Relaxed structures from a DFT study of these cases:
- a Ge dangling bond (backed by three Ge) with N in place of the Ge near the interface of Al2O3 on Ge(001)
- a Ge dangling bond (backed by three Ge) near the interface of Al2O3 on Ge(001)

They can include metastable forms and reference structures, such as a clean host or a free molecule. Learned potentials proposed many of the starting structures, and made any amorphous part.

A periodic cell (Al52Ge95H3NO90, charge -2), relaxed in r2SCAN:
241
Lattice="11.3521 0 0 0 11.3521 0 0.9681 0.4424 29.8057" pbc="T T T"
O 8.53 8.765 0.069
Ge 5.045 10.594 0.44
Ge 2.087 1.977 0.518
Ge 4.412 4.247 0.476
Ge 7.492 1.444 0.692
Ge 10.613 4.901 0.76
Ge 1.094 6.564 0.819
Ge 7.473 7.464 0.837
Ge 9.886 9.725 0.878
Ge 3.37 0.34 1.895
Ge 0.322 3.045 1.92
Ge 5.99 2.96 1.924
Ge 3.099 5.764 1.962
Ge 5.856 8.825 1.995
Ge 8.863 5.882 2.114
Ge 0.257 8.499 2.083
Ge 8.796 0.094 2.196
Ge 1.775 10.153 3.238
Ge 4.487 7.284 3.349
Ge 10.308 1.584 3.402
Ge 7.354 4.441 3.38
Ge 4.653 1.619 3.512
Ge 1.778 4.33 3.474
Ge 10.207 7.262 3.638
Ge 7.359 10.036 3.558
Ge 0.383 0.164 4.793
Ge 8.814 3.001 4.784
Ge 5.951 5.883 4.798
Ge 3.096 8.708 4.775
Ge 6.007 0.168 4.93
Ge 3.186 2.978 4.922
Ge 0.338 5.78 4.888
Ge 8.796 8.685 4.996
Ge 1.755 1.554 6.308
Ge 7.445 1.614 6.3
Ge 10.228 4.39 6.266
Ge 4.582 4.463 6.282
Ge 7.36 7.239 6.324
Ge 1.722 7.28 6.264
Ge 4.535 10.085 6.259
Ge 10.28 10.147 6.282
Ge 3.166 0.141 7.723
Ge 8.868 0.201 7.717
Ge 0.298 2.987 7.691
Ge 6 3.04 7.704
Ge 8.82 5.819 7.696
Ge 3.152 5.866 7.69
Ge 0.298 8.683 7.695
Ge 5.952 8.693 7.709
Ge 4.591 1.592 9.129
Ge 1.726 4.43 9.107
Ge 7.418 4.44 9.149
Ge 4.55 7.272 9.132
Ge 10.223 7.259 9.129
Ge 1.719 10.092 9.118
Ge 7.408 10.126 9.111
Ge 10.273 1.6 9.166
Ge 3.108 2.969 10.527
Ge 11.663 5.842 10.55
Ge 6.007 5.898 10.537
Ge 3.115 8.674 10.529
Ge 8.794 8.686 10.537
Ge 0.369 0.188 10.553
Ge 6.027 0.201 10.568
Ge 8.832 3.016 10.554
Ge 4.572 4.418 11.851
Ge 4.526 10.114 11.903
Ge 10.239 10.145 11.894
Ge 7.458 1.623 12.028
Ge 10.271 4.396 11.983
Ge 1.704 7.292 11.994
Ge 7.361 7.335 12.04
Ge 1.758 1.565 12.086
Ge 5.96 3.082 13.349
Ge 3.175 5.794 13.277
Ge 8.825 5.837 13.332
Ge 8.969 0.216 13.414
Ge 5.896 8.828 13.433
Ge 11.626 8.796 13.358
Ge 11.559 2.89 13.489
Ge 3.258 11.483 13.481
Ge 1.84 4.29 14.679
Ge 10.132 7.397 14.695
Ge 7.537 4.312 14.799
Ge 4.488 7.237 14.759
Ge 7.249 10.496 14.786
Ge 4.981 1.39 14.895
Ge 1.678 10.171 14.907
Ge 10.102 1.639 15.19
N 6.608 0.746 15.616
Ge 11.723 5.895 15.786
Ge 6.277 6.044 15.95
Ge 8.439 8.725 16.025
Ge 3.196 2.67 16.116
Ge 2.752 8.34 16.146
Ge 7.767 2.255 16.3
Ge 0.564 0.397 16.576
O 7.399 7.306 16.662
O 1.456 7.049 16.828
H 10.994 5.216 16.967
O 1.798 1.84 17.109
O 6.34 3.02 17.321
O 9.115 9.475 17.427
O 3.528 9.113 17.484
O 3.579 3.51 17.654
O 5.808 5.788 17.695
O 8.631 2.115 18.027
O 11.729 10.932 18.096
O 6.46 9.17 18.213
Al 5.236 4.168 18.353
Al 1.828 3.086 18.533
Al 6.588 7.335 18.489
Al 0.949 6.708 18.558
Al 4.759 9.162 18.665
O 1.642 5.031 18.794
Al 7.006 2.292 18.933
O 11.384 2.987 18.945
Al 8.336 9.339 19.003
O 5.739 1.162 19.16
O 1.242 8.247 19.237
O 10.714 6.154 19.321
O 8.108 7.54 19.388
Al 11.683 9.716 19.383
Al 9.818 2.142 19.472
O 5.037 7.643 19.533
O 6.569 3.853 19.686
O 4.351 4.746 19.794
O 10.047 9.117 19.86
O 4.427 10.333 19.945
Al 11.181 4.515 19.988
O 7.697 10.597 20.079
O 2.472 2.964 20.204
Al 6.007 11.218 20.194
Al 2.688 4.874 20.296
Al 9.761 7.385 20.311
O 8.048 1.826 20.351
O 10.232 0.654 20.543
O 9.729 3.681 20.619
O 1.333 10.65 20.705
Al 5.604 4.384 21.087
O 2.94 6.515 21.066
Al 3.069 10.427 21.088
Al 4.5 7.446 21.216
O 1.03 4.912 21.261
Al 8.522 11.634 21.345
Al 11.592 0.409 21.634
Al 8.38 3.077 21.566
O 5.642 6.087 21.666
O 11.151 7.335 21.714
Al 2.703 2.351 21.85
O 8.759 6.935 21.811
Al 1.376 6.562 21.897
O 3.42 0.612 22.016
O 4.557 3.263 22.036
O 3.487 8.935 22
O 6.238 11.478 21.982
O 6.231 8.481 22.103
O 0.945 1.863 22.311
O 7.251 4.179 22.315
Al 7.054 6.946 22.26
O 8.811 1.647 22.563
O 8.481 10.315 22.686
Al 4.886 0.564 23.048
Al 10.024 7.077 23.044
Al 6.741 9.841 23.097
O 11.251 10.867 23.151
O 2.566 3.217 23.477
O 1.714 6.663 23.561
Al 3.836 9.026 23.749
Al 4.289 3.431 23.782
O 7.375 6.414 23.939
O 5.09 10.343 23.863
Al 0.887 2.667 24.032
Al 9.742 10.226 23.968
Al 7.104 4.555 24.075
O 10.374 5.764 24.225
O 9.993 8.431 24.171
O 4.825 1.802 24.294
Al 8.861 1.811 24.27
O 10.289 2.871 24.421
O 4.428 7.568 24.392
O 5.297 4.741 24.507
Al 1.035 10.891 24.547
O 7.37 2.736 24.566
O 2.572 9.99 24.628
Al 12.126 5.902 24.71
O 7.13 9.094 24.832
O 1.311 1.212 25.043
O 9.024 11.551 24.996
O 0.87 4.216 25.167
Al 9.93 4.379 25.38
Al 4.906 6.31 25.431
Al 7.643 7.442 25.361
O 11.213 10.045 25.582
O 8.152 4.692 25.655
Al 10.716 8.238 25.935
Al 5.173 1.451 26.038
O 12.018 6.963 26.125
O 6.576 11.712 26.17
Al 7.302 3.223 26.321
Al 6.419 9.954 26.266
O 3.719 0.562 26.439
O 9.042 7.624 26.407
Al 3.239 10.128 26.352
O 6.346 6.854 26.462
O 2.761 3.081 26.648
Al 2.122 1.425 26.749
O 3.769 5.86 26.709
Al 8.392 11.661 26.734
O 5.655 2.959 26.804
O 8.506 2.131 26.919
Al 0.907 3.822 26.946
O 4.874 9.583 26.942
O 10.446 4.039 27.035
O 2.75 8.492 26.952
O 1.696 10.96 27.221
Al 2.142 6.819 27.264
O 7.915 9.946 27.319
Al 11.27 10.554 27.441
O 11.934 2.151 27.477
Al 3.457 4.337 27.606
O 9.985 11.725 27.573
O 10.718 8.885 27.653
Al 10.139 2.26 27.765
O 1.767 5.076 27.848
Al 8.987 8.656 27.951
Al 6.413 6.811 28.273
Al 3.884 8.601 28.42
O 6.276 5.178 28.869
O 8.01 7.458 28.903
H 5.565 10.536 28.898
O 2.619 1.365 28.987
O 2.557 7.311 28.966
O 5.255 7.776 29.045
Al 2.144 11.044 28.996
H 11.007 5.083 29.187
O 3.972 3.792 29.335
O 11.778 10.787 29.296
O 9.626 2.598 29.427
O 3.305 9.913 29.431
O 7.345 0.76 29.658

A periodic cell (Al52Ge95H3NO90, charge -1, net moment 1 μB), relaxed in r2SCAN:
241
Lattice="11.3521 0 0 0 11.3521 0 0.9681 0.4424 29.8057" pbc="T T T"
O 8.525 8.76 0.078
Ge 5.035 10.582 0.441
Ge 2.072 1.964 0.531
Ge 4.402 4.239 0.483
Ge 7.487 1.437 0.691
Ge 10.606 4.896 0.755
Ge 1.087 6.558 0.817
Ge 7.469 7.458 0.836
Ge 9.882 9.719 0.877
Ge 3.371 0.337 1.907
Ge 5.989 2.956 1.925
Ge 0.318 3.052 1.934
Ge 3.093 5.761 1.963
Ge 5.853 8.819 1.999
Ge 8.862 5.879 2.118
Ge 0.253 8.494 2.08
Ge 8.793 0.089 2.195
Ge 1.771 10.146 3.235
Ge 10.302 1.578 3.403
Ge 7.353 4.434 3.383
Ge 4.483 7.277 3.351
Ge 4.657 1.617 3.517
Ge 1.779 4.331 3.481
Ge 10.207 7.258 3.639
Ge 7.358 10.034 3.56
Ge 0.384 0.163 4.795
Ge 8.817 3.002 4.794
Ge 5.953 5.881 4.8
Ge 3.101 8.711 4.78
Ge 6.01 0.166 4.938
Ge 3.189 2.976 4.924
Ge 0.339 5.779 4.893
Ge 8.796 8.682 4.994
Ge 1.758 1.551 6.306
Ge 7.445 1.611 6.31
Ge 10.233 4.389 6.272
Ge 4.583 4.461 6.283
Ge 7.363 7.236 6.323
Ge 1.722 7.279 6.268
Ge 4.539 10.084 6.265
Ge 10.278 10.143 6.28
Ge 3.167 0.14 7.722
Ge 8.875 0.199 7.724
Ge 0.307 2.987 7.69
Ge 6.002 3.043 7.712
Ge 8.825 5.82 7.694
Ge 3.158 5.869 7.694
Ge 0.3 8.685 7.7
Ge 5.958 8.691 7.708
Ge 4.587 1.589 9.13
Ge 1.728 4.429 9.107
Ge 7.426 4.446 9.149
Ge 4.558 7.276 9.133
Ge 10.225 7.255 9.129
Ge 1.726 10.093 9.12
Ge 7.409 10.121 9.11
Ge 10.285 1.603 9.165
Ge 3.111 2.974 10.537
Ge 8.842 3.02 10.548
Ge 6.014 5.903 10.54
Ge 3.121 8.675 10.529
Ge 8.8 8.685 10.54
Ge 0.378 0.189 10.558
Ge 6.032 0.203 10.566
Ge 11.67 5.846 10.552
Ge 4.574 4.428 11.85
Ge 4.53 10.117 11.899
Ge 10.249 10.139 11.889
Ge 7.467 1.628 12.015
Ge 10.276 4.399 11.979
Ge 1.711 7.296 11.993
Ge 7.367 7.336 12.047
Ge 1.759 1.566 12.098
Ge 5.978 3.096 13.331
Ge 3.182 5.802 13.278
Ge 8.843 5.842 13.339
Ge 8.973 0.214 13.392
Ge 5.897 8.84 13.439
Ge 11.636 8.801 13.358
Ge 11.559 2.903 13.503
Ge 3.279 11.485 13.492
Ge 1.849 4.301 14.682
Ge 10.145 7.408 14.7
Ge 7.532 4.324 14.791
Ge 4.49 7.244 14.764
Ge 7.267 10.507 14.78
Ge 5.003 1.421 14.88
Ge 1.688 10.173 14.908
Ge 10.107 1.602 15.172
N 6.628 0.767 15.601
Ge 11.74 5.911 15.798
Ge 6.283 6.056 15.954
Ge 8.448 8.734 16.037
Ge 3.209 2.682 16.121
Ge 2.761 8.351 16.156
Ge 7.788 2.271 16.292
Ge 0.581 0.402 16.576
O 7.412 7.312 16.653
O 1.473 7.061 16.833
H 11.005 5.223 16.969
O 1.801 1.851 17.096
O 6.354 3.025 17.297
O 9.12 9.495 17.43
O 3.537 9.138 17.48
O 3.592 3.512 17.654
O 5.818 5.794 17.694
O 8.632 2.111 18
O 11.725 10.945 18.091
O 6.463 9.17 18.203
Al 5.243 4.175 18.355
Al 1.825 3.094 18.537
Al 6.588 7.342 18.5
Al 0.963 6.715 18.571
Al 4.764 9.171 18.668
O 1.653 5.035 18.785
Al 7.008 2.287 18.92
O 11.381 2.993 18.937
Al 8.342 9.344 19.009
O 5.746 1.153 19.133
O 1.249 8.263 19.227
O 10.723 6.16 19.318
O 8.114 7.545 19.383
Al 11.685 9.727 19.386
Al 9.82 2.141 19.471
O 5.036 7.649 19.531
O 6.564 3.844 19.674
O 4.355 4.752 19.791
O 10.051 9.12 19.859
O 4.428 10.34 19.946
Al 11.176 4.518 19.99
O 7.693 10.599 20.079
O 2.472 2.966 20.2
Al 6.006 11.227 20.194
O 8.058 1.827 20.331
Al 2.692 4.876 20.297
Al 9.767 7.388 20.315
O 10.234 0.652 20.537
O 9.726 3.683 20.612
O 1.334 10.656 20.702
Al 5.606 4.383 21.087
O 2.937 6.52 21.06
Al 3.069 10.429 21.09
Al 4.5 7.45 21.217
O 1.032 4.913 21.254
Al 8.521 11.631 21.344
Al 11.59 0.41 21.636
Al 8.377 3.076 21.559
O 5.644 6.089 21.658
O 11.152 7.332 21.715
Al 2.698 2.353 21.85
O 8.759 6.935 21.808
Al 1.377 6.559 21.901
O 3.418 0.615 22.015
O 4.55 3.267 22.033
O 3.486 8.936 21.998
O 6.237 11.49 21.978
O 6.228 8.483 22.1
O 0.939 1.866 22.307
O 7.242 4.174 22.306
Al 7.053 6.949 22.259
O 8.805 1.648 22.554
O 8.478 10.314 22.684
Al 4.884 0.567 23.048
Al 10.021 7.073 23.045
Al 6.739 9.84 23.099
O 11.247 10.865 23.149
O 2.56 3.218 23.476
O 1.716 6.653 23.565
Al 3.835 9.025 23.749
Al 4.283 3.433 23.781
O 7.373 6.411 23.936
O 5.088 10.344 23.859
Al 0.881 2.667 24.031
Al 9.739 10.223 23.969
Al 7.099 4.552 24.071
O 10.372 5.76 24.225
O 9.989 8.427 24.171
O 4.818 1.804 24.295
Al 8.855 1.809 24.264
O 10.283 2.868 24.418
O 4.426 7.568 24.394
O 5.293 4.741 24.504
Al 1.03 10.885 24.545
O 7.364 2.734 24.561
O 2.569 9.986 24.628
Al 12.123 5.896 24.712
O 7.124 9.09 24.832
O 1.304 1.207 25.038
O 9.017 11.55 24.993
O 0.866 4.211 25.171
Al 9.924 4.375 25.381
Al 4.899 6.306 25.432
Al 7.635 7.437 25.361
O 11.206 10.042 25.581
O 8.146 4.689 25.654
Al 10.711 8.232 25.934
Al 5.164 1.451 26.039
O 12.015 6.957 26.128
O 6.567 11.71 26.17
Al 7.294 3.22 26.318
Al 6.411 9.951 26.265
O 3.711 0.558 26.44
O 9.035 7.617 26.406
Al 3.233 10.123 26.352
O 6.34 6.85 26.465
Al 2.111 1.418 26.737
O 2.756 3.073 26.654
O 3.766 5.852 26.714
Al 8.384 11.659 26.73
O 5.646 2.96 26.806
O 8.495 2.128 26.921
Al 0.903 3.817 26.95
O 4.868 9.581 26.95
O 10.441 4.033 27.038
O 2.746 8.486 26.956
O 1.688 10.955 27.222
Al 2.139 6.812 27.265
O 7.906 9.943 27.32
Al 11.259 10.55 27.437
O 11.928 2.143 27.477
Al 3.456 4.325 27.61
O 9.976 11.721 27.573
O 10.708 8.882 27.653
Al 10.132 2.255 27.762
O 1.765 5.067 27.857
Al 8.976 8.65 27.943
Al 6.402 6.808 28.275
Al 3.881 8.599 28.422
O 6.256 5.175 28.876
O 8.004 7.452 28.907
H 5.557 10.525 28.899
O 2.606 1.355 29.006
O 2.554 7.305 28.969
Al 2.135 11.034 28.993
O 5.251 7.777 29.055
H 10.991 5.065 29.188
O 11.769 10.781 29.297
O 9.62 2.592 29.429
O 3.961 3.774 29.358
O 3.296 9.907 29.439
O 7.331 0.754 29.672

A periodic cell (Al52Ge95H3NO90), relaxed in r2SCAN:
241
Lattice="11.3521 0 0 0 11.3521 0 0.9681 0.4424 29.8057" pbc="T T T"
O 8.522 8.76 0.086
Ge 5.018 10.583 0.44
Ge 2.061 1.965 0.542
Ge 4.393 4.239 0.488
Ge 7.48 1.437 0.688
Ge 10.598 4.895 0.752
Ge 1.08 6.557 0.815
Ge 7.462 7.462 0.835
Ge 9.877 9.722 0.877
Ge 3.365 0.34 1.916
Ge 5.984 2.956 1.925
Ge 0.309 3.059 1.944
Ge 3.085 5.763 1.964
Ge 5.843 8.822 1.998
Ge 8.856 5.881 2.119
Ge 0.248 8.495 2.077
Ge 8.784 0.09 2.194
Ge 1.762 10.145 3.236
Ge 4.474 7.28 3.35
Ge 10.29 1.579 3.406
Ge 7.346 4.434 3.384
Ge 4.655 1.622 3.521
Ge 1.773 4.338 3.487
Ge 10.202 7.261 3.638
Ge 7.349 10.038 3.56
Ge 0.376 0.166 4.796
Ge 8.81 3.007 4.804
Ge 5.946 5.885 4.798
Ge 3.096 8.715 4.785
Ge 6.003 0.168 4.945
Ge 3.182 2.978 4.924
Ge 0.331 5.783 4.896
Ge 8.788 8.685 4.99
Ge 1.752 1.553 6.303
Ge 7.436 1.613 6.322
Ge 10.227 4.393 6.275
Ge 4.575 4.464 6.282
Ge 7.357 7.239 6.318
Ge 1.713 7.282 6.273
Ge 4.532 10.087 6.268
Ge 10.268 10.143 6.278
Ge 3.158 0.143 7.72
Ge 8.872 0.199 7.731
Ge 0.305 2.99 7.687
Ge 5.991 3.05 7.719
Ge 8.819 5.826 7.69
Ge 3.153 5.872 7.696
Ge 0.291 8.691 7.703
Ge 5.953 8.691 7.704
Ge 4.572 1.59 9.132
Ge 1.719 4.431 9.108
Ge 7.425 4.457 9.147
Ge 4.556 7.281 9.13
Ge 10.216 7.255 9.128
Ge 1.722 10.097 9.119
Ge 7.4 10.117 9.11
Ge 10.289 1.607 9.164
Ge 3.102 2.979 10.546
Ge 8.843 3.027 10.538
Ge 6.011 5.912 10.543
Ge 3.117 8.678 10.524
Ge 8.794 8.684 10.543
Ge 0.378 0.19 10.565
Ge 6.026 0.207 10.56
Ge 11.667 5.852 10.551
Ge 4.566 4.439 11.846
Ge 4.529 10.118 11.891
Ge 10.251 10.131 11.885
Ge 7.469 1.632 11.996
Ge 10.274 4.399 11.975
Ge 1.71 7.3 11.988
Ge 1.755 1.566 12.113
Ge 7.366 7.334 12.057
Ge 5.989 3.109 13.303
Ge 3.181 5.812 13.278
Ge 8.854 5.842 13.348
Ge 8.973 0.215 13.369
Ge 11.641 8.803 13.358
Ge 5.888 8.85 13.444
Ge 11.551 2.914 13.515
Ge 3.292 11.476 13.502
Ge 1.849 4.311 14.682
Ge 10.153 7.414 14.707
Ge 7.511 4.335 14.782
Ge 4.482 7.252 14.77
Ge 7.28 10.521 14.766
Ge 5.017 1.454 14.853
Ge 1.688 10.174 14.912
Ge 10.104 1.569 15.155
N 6.636 0.787 15.574
Ge 11.751 5.921 15.817
Ge 6.277 6.068 15.961
Ge 3.217 2.695 16.126
Ge 8.45 8.744 16.051
Ge 2.761 8.36 16.17
Ge 7.796 2.29 16.278
Ge 0.588 0.406 16.575
O 7.422 7.313 16.64
O 1.486 7.066 16.841
H 11.01 5.22 16.973
O 1.8 1.86 17.081
O 6.361 3.028 17.27
O 9.123 9.513 17.434
O 3.544 9.161 17.475
O 3.599 3.513 17.655
O 5.824 5.799 17.696
O 8.627 2.107 17.969
O 11.718 10.957 18.086
O 6.463 9.166 18.188
Al 5.243 4.181 18.359
Al 1.82 3.099 18.543
Al 6.586 7.348 18.515
Al 0.976 6.722 18.59
Al 4.768 9.18 18.67
O 1.66 5.037 18.779
Al 7.008 2.282 18.905
O 11.378 2.996 18.927
Al 8.349 9.347 19.016
O 5.752 1.143 19.103
O 1.257 8.281 19.216
O 10.731 6.166 19.316
O 8.12 7.549 19.379
Al 11.686 9.739 19.391
Al 9.821 2.139 19.47
O 5.035 7.657 19.53
O 6.556 3.836 19.659
O 4.355 4.758 19.788
O 10.055 9.123 19.858
O 4.429 10.347 19.946
Al 11.173 4.521 19.991
O 7.689 10.601 20.075
O 2.473 2.967 20.197
Al 6.003 11.237 20.193
O 8.066 1.831 20.31
Al 2.695 4.877 20.301
Al 9.773 7.391 20.32
O 10.233 0.65 20.531
O 9.723 3.685 20.603
O 1.334 10.664 20.698
Al 5.607 4.383 21.088
O 2.935 6.525 21.056
Al 3.069 10.434 21.093
O 1.033 4.914 21.248
Al 4.501 7.457 21.223
Al 8.515 11.629 21.345
Al 11.588 0.413 21.637
Al 8.375 3.076 21.552
O 5.647 6.092 21.649
O 11.153 7.331 21.714
O 8.759 6.938 21.806
Al 2.694 2.354 21.852
Al 1.379 6.557 21.907
O 3.418 0.62 22.013
O 4.543 3.273 22.029
O 3.483 8.939 21.998
O 6.24 11.508 21.971
O 6.225 8.484 22.095
O 0.935 1.871 22.303
O 7.236 4.172 22.294
Al 7.052 6.951 22.259
O 8.799 1.649 22.545
O 8.474 10.313 22.682
Al 4.886 0.574 23.046
Al 10.02 7.073 23.047
Al 6.738 9.836 23.103
O 11.244 10.863 23.146
O 2.555 3.221 23.474
O 1.719 6.647 23.568
Al 3.833 9.028 23.749
Al 4.278 3.436 23.781
O 7.372 6.41 23.933
O 5.089 10.348 23.85
Al 0.875 2.669 24.031
Al 9.737 10.222 23.969
Al 7.096 4.551 24.066
O 10.372 5.76 24.224
O 9.987 8.427 24.17
O 4.813 1.808 24.294
Al 8.851 1.81 24.258
O 10.279 2.869 24.412
O 4.426 7.571 24.392
O 5.29 4.744 24.5
Al 1.028 10.883 24.543
O 7.361 2.735 24.554
O 2.568 9.986 24.629
Al 12.122 5.895 24.716
O 7.119 9.088 24.832
O 1.3 1.206 25.033
O 9.013 11.551 24.987
O 0.861 4.209 25.175
Al 9.922 4.375 25.381
Al 4.894 6.306 25.432
Al 7.631 7.433 25.361
O 8.143 4.689 25.65
O 11.203 10.042 25.58
Al 10.708 8.231 25.935
Al 5.158 1.452 26.038
O 12.013 6.957 26.13
O 6.562 11.71 26.167
Al 7.29 3.221 26.313
Al 6.407 9.951 26.266
O 3.706 0.558 26.441
O 9.032 7.616 26.405
Al 3.229 10.122 26.355
O 6.334 6.85 26.467
Al 2.104 1.417 26.727
O 2.752 3.07 26.657
O 3.762 5.851 26.716
Al 8.379 11.661 26.725
O 5.641 2.963 26.804
O 8.49 2.128 26.919
Al 0.9 3.815 26.953
O 10.437 4.031 27.04
O 2.743 8.487 26.962
O 4.864 9.584 26.957
O 1.683 10.956 27.224
Al 2.137 6.81 27.266
O 7.901 9.944 27.32
Al 11.253 10.552 27.434
O 11.925 2.14 27.477
Al 3.454 4.322 27.611
O 9.969 11.721 27.572
O 10.701 8.883 27.655
Al 10.127 2.254 27.759
O 1.764 5.065 27.863
Al 8.97 8.649 27.937
Al 6.394 6.81 28.277
Al 3.878 8.602 28.427
O 6.245 5.177 28.882
O 7.999 7.453 28.91
H 5.537 10.532 28.895
O 2.597 1.354 29.026
O 2.552 7.303 28.972
Al 2.129 11.034 28.994
O 5.247 7.78 29.064
H 10.983 5.052 29.187
O 11.762 10.783 29.3
O 9.615 2.589 29.429
O 3.953 3.769 29.373
O 3.287 9.906 29.451
O 7.317 0.754 29.682
